Relaxed structures: P63/mmc Zr(10-10) on 4H SiC(11-20)

3 cells of Zr(10-10) on 1 of SiC(11-20), with [0001] along [1-100]; the film is strained by +3.6% and +3.6% in the plane and −2.4% along its normal. The learned potential PET-MAD placed the film on the substrate, for up to three pairs of terminations. DFT then relaxed up to 6 Å on each side of the interface, with the rest of the substrate held and the rest of the film rigid, and the same atoms of each slab alone.

The strained slab of P63/mmc Zr(10-10) alone (Zr30), relaxed in r2SCAN+rVV10:
30
Lattice="5.3243 0 0 0 10.0628 0 0 0 25.6" pbc="T T F"
Zr 3.035 1.097 7.303
Zr 3.036 4.453 7.304
Zr 3.035 7.808 7.303
Zr 0.646 2.776 7.681
Zr 0.646 6.131 7.68
Zr 0.645 9.484 7.681
Zr 3.895 2.774 9.687
Zr 3.895 6.131 9.688
Zr 3.895 9.484 9.688
Zr 1.296 1.099 10.276
Zr 1.296 4.453 10.276
Zr 1.296 7.807 10.276
Zr 3.915 1.099 12.299
Zr 3.915 4.453 12.299
Zr 3.915 7.807 12.299
Zr 1.253 2.78 13.146
Zr 1.253 6.134 13.146
Zr 1.253 9.489 13.146
Zr 3.911 2.773 15.07
Zr 3.911 6.127 15.07
Zr 3.911 9.481 15.07
Zr 1.249 1.097 15.813
Zr 1.249 4.451 15.813
Zr 1.249 7.805 15.813
Zr 3.915 1.087 17.666
Zr 3.915 4.441 17.666
Zr 3.915 7.796 17.666
Zr 1.252 2.771 18.325
Zr 1.252 6.125 18.325
Zr 1.252 9.479 18.325
